Relaxed surfaces of Hf2NiAl3 (P63/mmc)

Miller indices refer to the conventional cell with roughly a = 5.2 Å, c = 8.2 Å. A slab's termination, or an adsorbate's site, needn't be the most stable one. Unless it was free, the lattice is the bulk crystal's, which may come from another functional.

A (10-10) slab (18 Al, 12 Hf and 6 Ni atoms, net moment 7.5 μB), relaxed in r2SCAN:
36
Lattice="5.2269 0 0 0 8.161 0 0 0 27.0718" pbc="T T F"
Al 2.613 6.121 7.39
Hf 0 4.623 7.638
Hf 0 7.618 7.638
Al 1.272 2.04 8.252
Al 3.955 2.04 8.252
Ni 2.613 0.029 8.955
Ni 2.613 4.051 8.955
Al 1.322 6.121 9.741
Al 3.905 6.121 9.741
Hf 0 0.511 10.532
Al 2.613 2.04 10.508
Hf 0 3.57 10.532
Hf 2.613 4.609 12.028
Al 0 6.121 12.027
Hf 2.613 7.633 12.028
Al 1.308 2.04 12.779
Al 3.919 2.04 12.779
Ni 0 0 13.536
Ni 0 4.08 13.536
Al 1.308 6.121 14.293
Al 3.919 6.121 14.293
Hf 2.613 0.528 15.043
Al 0 2.04 15.044
Hf 2.613 3.552 15.043
Hf 0 4.591 16.54
Hf 0 7.65 16.54
Al 2.613 6.121 16.564
Al 1.322 2.04 17.33
Al 3.905 2.04 17.33
Ni 2.613 4.11 18.117
Ni 2.613 8.132 18.117
Al 1.272 6.121 18.82
Al 3.955 6.121 18.82
Hf 0 0.543 19.434
Hf 0 3.538 19.434
Al 2.613 2.04 19.682

A (20-21) slab (30 Al, 20 Hf and 10 Ni atoms, net moment 8.9 μB), relaxed in r2SCAN with the first 20 atoms held:
60
Lattice="5.2269 0 0 2.6135 16.938 0 0 0 25.4027" pbc="T T F"
Hf 5.227 6.557 10.857
Ni 2.613 2.722 11.36
Hf 2.613 15.826 11.862
Hf 5.227 11.49 12.226
Al 2.613 0.353 12.269
Al 3.921 8.822 12.268
Al 6.533 8.822 12.268
Ni 2.613 6.654 12.45
Al 1.306 4.487 12.632
Al 3.921 4.487 12.632
Al 2.613 12.956 12.632
Hf 5.227 1.818 12.675
Hf 5.227 14.421 13.038
Ni 2.613 10.586 13.541
Hf 5.227 6.752 14.043
Hf 2.613 2.417 14.407
Al 2.613 8.217 14.45
Al 3.921 16.686 14.449
Al 6.533 16.686 14.449
Ni 2.613 14.519 14.631
Hf 2.613 0.022 7.713
Al 5.227 1.502 7.788
Al 3.912 9.931 7.915
Al 6.542 9.931 7.915
Hf 2.613 12.575 7.998
Al 5.227 14.14 8.098
Al 1.305 5.732 8.244
Al 3.922 5.732 8.244
Hf 2.613 2.969 8.404
Ni 5.227 7.803 8.505
Hf 2.613 15.574 8.736
Ni 5.227 11.804 9.082
Hf 2.613 7.931 9.661
Hf 5.227 3.608 9.996
Al 1.297 0.957 10.089
Al 3.93 0.957 10.089
Al 5.227 9.537 10.133
Ni 5.227 15.721 10.261
Al 2.613 5.072 10.438
Al 3.936 13.551 10.416
Al 6.518 13.551 10.416
Hf 2.613 10.881 10.526
Al 5.227 3.773 14.762
Hf 5.227 9.71 14.829
Al 3.927 12.357 14.818
Al 6.527 12.357 14.818
Hf 2.613 5.396 15.279
Ni 5.227 1.505 15.8
Hf 5.227 14.673 16.168
Ni 5.227 5.492 16.392
Hf 2.613 10.299 16.587
Al 1.305 7.541 16.745
Al 3.922 7.541 16.745
Al 2.613 16.125 16.777
Hf 2.613 0.729 16.892
Al 1.313 3.376 16.984
Al 3.914 3.376 16.984
Ni 5.227 9.518 17.207
Al 5.227 11.909 17.194
Hf 2.613 13.327 17.181

A (11-20) slab (24 Al, 16 Hf and 8 Ni atoms, net moment 10.4 μB), relaxed in r2SCAN:
48
Lattice="8.161 0 0 0 9.0533 0 0 0 25.4532" pbc="T T F"
Al 6.121 0.6 7.576
Al 2.04 8.453 7.576
Al 6.121 3.047 8.717
Al 2.04 6.007 8.717
Hf 0.482 1.455 8.882
Hf 3.599 1.455 8.882
Hf 4.562 7.598 8.882
Hf 7.679 7.598 8.882
Ni 0 4.527 9.204
Ni 4.08 4.527 9.204
Al 2.04 3.693 9.994
Al 6.121 5.361 9.994
Al 6.121 0.778 10.155
Al 2.04 8.275 10.155
Ni 0 0 11.447
Ni 4.08 0 11.447
Al 2.04 1.499 11.431
Hf 4.588 3.007 11.402
Hf 7.654 3.007 11.402
Hf 0.507 6.047 11.402
Hf 3.573 6.047 11.402
Al 6.121 7.555 11.431
Al 2.04 3.791 12.68
Al 6.121 5.263 12.68
Al 6.121 0.736 12.773
Al 2.04 8.317 12.773
Al 6.121 3.028 14.022
Ni 0 4.527 14.006
Ni 4.08 4.527 14.006
Al 2.04 6.025 14.022
Hf 0.507 1.52 14.051
Hf 3.573 1.52 14.051
Hf 4.588 7.533 14.051
Hf 7.654 7.533 14.051
Al 2.04 3.748 15.298
Al 6.121 5.305 15.298
Al 6.121 0.834 15.46
Al 2.04 8.219 15.46
Ni 0 0 16.249
Ni 4.08 0 16.249
Hf 4.562 3.072 16.571
Hf 7.679 3.072 16.571
Hf 0.482 5.982 16.571
Hf 3.599 5.982 16.571
Al 2.04 1.48 16.736
Al 6.121 7.573 16.736
Al 2.04 3.927 17.877
Al 6.121 5.127 17.877

A (10-11) slab (18 Al, 12 Hf and 6 Ni atoms, net moment 6 μB), relaxed in r2SCAN with the first 12 atoms held:
36
Lattice="5.2269 0 0 2.6135 9.3323 0 0 0 26.2157" pbc="T T F"
Al 2.613 3.889 11.536
Hf 2.613 6.859 11.458
Ni 2.613 1.373 11.866
Al 5.227 8.189 12.196
Hf 5.227 5.218 12.274
Hf 5.227 0.186 12.934
Al 1.306 2.791 13.516
Al 3.921 2.791 13.516
Ni 2.613 4.941 13.845
Al 3.921 7.091 14.175
Al 6.533 7.091 14.175
Hf 2.613 0.363 14.757
Al 5.227 6.04 7.524
Hf 5.226 8.845 7.69
Al 5.226 0.999 8.017
Hf 2.613 7.321 8.313
Ni 5.228 3.443 8.359
Hf 2.613 2.356 8.922
Al 3.927 5.055 9.606
Al 6.527 5.056 9.606
Ni 5.226 7.16 9.912
Al 3.911 9.298 10.199
Al 6.542 9.298 10.199
Hf 5.226 2.551 10.776
Al 5.227 1.588 15.446
Hf 5.227 4.638 15.44
Ni 2.614 8.463 15.904
Al 2.613 5.944 16.128
Hf 2.613 3.019 16.285
Hf 5.227 7.405 16.92
Ni 5.227 2.935 17.437
Al 1.313 0.69 17.564
Al 3.914 0.69 17.564
Al 3.921 4.917 18.159
Al 6.533 4.917 18.159
Hf 2.614 7.587 18.442

A (11-22) slab (30 Al, 20 Hf and 10 Ni atoms, net moment 12.1 μB), relaxed in r2SCAN:
60
Lattice="9.0533 0 0 0 9.6913 0 0 0 26.0038" pbc="T T F"
Al 3.028 0.42 7.642
Hf 7.54 1.548 8.432
Hf 5.969 6.313 8.449
Al 3.677 4.421 8.525
Al 8.419 4.423 8.501
Al 0.76 9.24 8.493
Al 5.24 9.218 8.505
Ni 4.518 1.891 8.83
Hf 1.47 2.39 8.936
Hf 3.022 7.247 8.898
Ni 9.019 6.731 8.991
Al 6.024 3.706 9.651
Al 7.534 8.569 9.652
Hf 1.52 5.01 10.492
Hf 2.997 0.141 10.568
Ni 9.009 0.643 10.739
Al 3.75 3.091 10.814
Al 8.288 3.062 10.798
Ni 4.615 5.473 10.783
Al 5.267 7.897 10.79
Al 0.778 7.965 10.846
Hf 6.025 1.042 11.026
Hf 7.54 5.879 11.04
Al 1.499 2.332 11.904
Al 3.026 7.165 11.899
Hf 6.029 3.598 12.731
Hf 7.545 8.454 12.706
Al 3.768 1.632 12.997
Al 8.292 1.634 12.996
Ni 0 4.053 13.002
Al 0.761 6.472 13.008
Al 5.285 6.474 13.007
Ni 4.527 8.899 13.002
Hf 3.024 4.508 13.272
Hf 1.508 9.343 13.298
Al 6.028 0.942 14.105
Al 7.554 5.774 14.1
Hf 1.513 2.227 14.964
Hf 3.028 7.064 14.978
Al 8.275 0.142 15.158
Al 3.786 0.209 15.213
Ni 4.439 2.633 15.221
Al 0.765 5.045 15.206
Al 5.303 5.015 15.19
Ni 0.044 7.463 15.265
Hf 6.056 7.966 15.436
Hf 7.534 3.096 15.511
Al 3.029 4.4 16.353
Al 1.519 9.229 16.352
Ni 0.034 1.375 17.013
Hf 6.032 0.86 17.106
Hf 7.583 5.717 17.068
Ni 4.535 6.215 17.174
Al 0.634 3.683 17.503
Al 5.377 3.686 17.478
Al 3.813 8.58 17.499
Al 8.293 8.558 17.511
Hf 3.084 1.793 17.555
Hf 1.513 6.558 17.572
Al 6.025 7.687 18.362

A (11-21) slab (30 Al, 20 Hf and 10 Ni atoms, net moment 10.6 μB), relaxed in r2SCAN with the first 21 atoms held:
60
Lattice="9.0533 0 0 4.5267 8.5692 0 0 0 27.4445" pbc="T T F"
Hf 3.018 1.797 11.697
Ni 9.053 2.292 11.855
Hf 6.036 2.787 12.014
Al 10.563 4.235 12.478
Al 5.281 8.519 12.478
Al 9.808 8.52 12.477
Hf 6.036 5.683 12.941
Ni 9.053 6.178 13.1
Hf 12.071 6.673 13.258
Al 3.772 3.837 13.722
Al 8.299 3.836 13.722
Al 7.544 8.121 13.722
Hf 7.544 1 14.186
Ni 4.527 1.495 14.344
Hf 1.509 1.99 14.503
Al 6.036 3.438 14.967
Al 5.281 7.723 14.966
Al 9.808 7.722 14.967
Hf 10.562 4.886 15.43
Ni 4.527 5.381 15.589
Hf 7.544 5.876 15.747
Al 9.611 1.414 7.533
Hf 6.029 7.222 8.133
Hf 12.187 8.136 8.45
Al 3.011 1.221 8.607
Al 8.41 5.307 8.651
Al 3.69 5.362 8.673
Ni 8.721 7.645 8.684
Hf 7.607 2.547 9.265
Hf 10.566 3.521 9.529
Ni 4.384 3.047 9.654
Al 5.334 0.82 9.856
Al 6.017 4.942 9.937
Al 0.786 0.753 10.014
Hf 10.548 6.465 10.432
Ni 4.606 6.971 10.584
Hf 7.521 7.412 10.79
Al 7.55 0.339 11.249
Al 8.301 4.611 11.22
Al 3.753 4.728 11.251
Al 8.28 2.961 16.19
Al 3.773 3.07 16.221
Al 12.079 7.333 16.196
Hf 3.009 0.254 16.683
Ni 9.113 0.719 16.859
Hf 6.048 1.216 16.938
Al 5.324 6.926 17.433
Al 1.484 2.726 17.501
Al 9.844 6.875 17.576
Ni 8.884 4.629 17.784
Hf 6.036 4.122 17.974
Hf 3.069 5.145 18.158
Al 8.265 2.298 18.795
Al 3.787 2.38 18.766
Al 7.562 6.477 18.844
Ni 4.312 0.045 18.919
Hf 12.17 8.064 19.027
Hf 1.557 0.415 19.339
Al 5.946 1.573 19.846
Al 5.112 6.236 19.905

A (21-30) slab (36 Al, 24 Hf and 12 Ni atoms, net moment 14.8 μB), relaxed in r2SCAN:
72
Lattice="8.161 0 0 0 13.8292 0 0 0 24.6952" pbc="T T F"
Al 6.121 9.759 7.559
Al 2.04 1.435 7.724
Hf 4.574 3.004 7.763
Hf 7.667 3.004 7.763
Al 2.04 8.621 7.789
Al 6.121 5.45 8.246
Al 6.121 12.381 8.241
Ni 4.083 0.106 8.472
Ni 8.158 0.106 8.472
Al 2.04 3.872 8.69
Hf 0.487 10.855 8.701
Hf 3.594 10.855 8.701
Al 6.121 1.043 9.142
Hf 4.584 7.893 9.173
Hf 7.658 7.893 9.173
Al 2.04 6.431 9.381
Al 2.04 13.268 9.425
Ni 0.04 4.898 9.77
Ni 4.04 4.898 9.77
Al 6.121 3.494 10.118
Al 6.121 10.389 10.059
Al 2.04 8.882 10.348
Hf 0.501 1.978 10.416
Hf 3.579 1.978 10.416
Al 6.121 5.943 10.858
Hf 4.587 12.836 10.898
Hf 7.654 12.836 10.898
Al 2.04 4.472 11.238
Al 2.04 11.359 11.208
Ni 4.088 9.913 11.477
Ni 8.154 9.913 11.477
Al 6.121 8.391 11.727
Al 6.121 1.469 11.796
Hf 0.524 6.917 12.032
Hf 3.557 6.917 12.032
Al 2.04 0.001 12.059
Al 6.121 10.865 12.636
Hf 4.604 3.948 12.663
Hf 7.637 3.948 12.663
Al 2.04 9.397 12.899
Al 2.04 2.474 12.969
Ni 0.007 0.953 13.218
Ni 4.073 0.953 13.218
Al 6.121 6.393 13.457
Al 6.121 13.336 13.487
Al 2.04 4.923 13.837
Hf 0.507 11.859 13.797
Hf 3.573 11.859 13.797
Al 6.121 1.984 14.347
Hf 4.582 8.888 14.279
Hf 7.66 8.888 14.279
Al 2.04 0.476 14.636
Al 2.04 7.372 14.577
Ni 4.121 5.968 14.925
Ni 8.12 5.968 14.925
Al 6.121 4.434 15.314
Al 6.121 11.427 15.27
Hf 0.503 2.973 15.522
Hf 3.577 2.973 15.522
Al 2.04 9.822 15.553
Hf 4.567 0.01 15.994
Hf 7.674 0.01 15.994
Al 6.121 6.994 16.005
Ni 0.003 10.76 16.223
Ni 4.078 10.76 16.223
Al 2.04 5.416 16.45
Al 2.04 12.314 16.454
Al 6.121 2.245 16.907
Hf 0.494 7.861 16.932
Hf 3.587 7.861 16.932
Al 6.121 9.43 16.971
Al 2.04 1.107 17.137
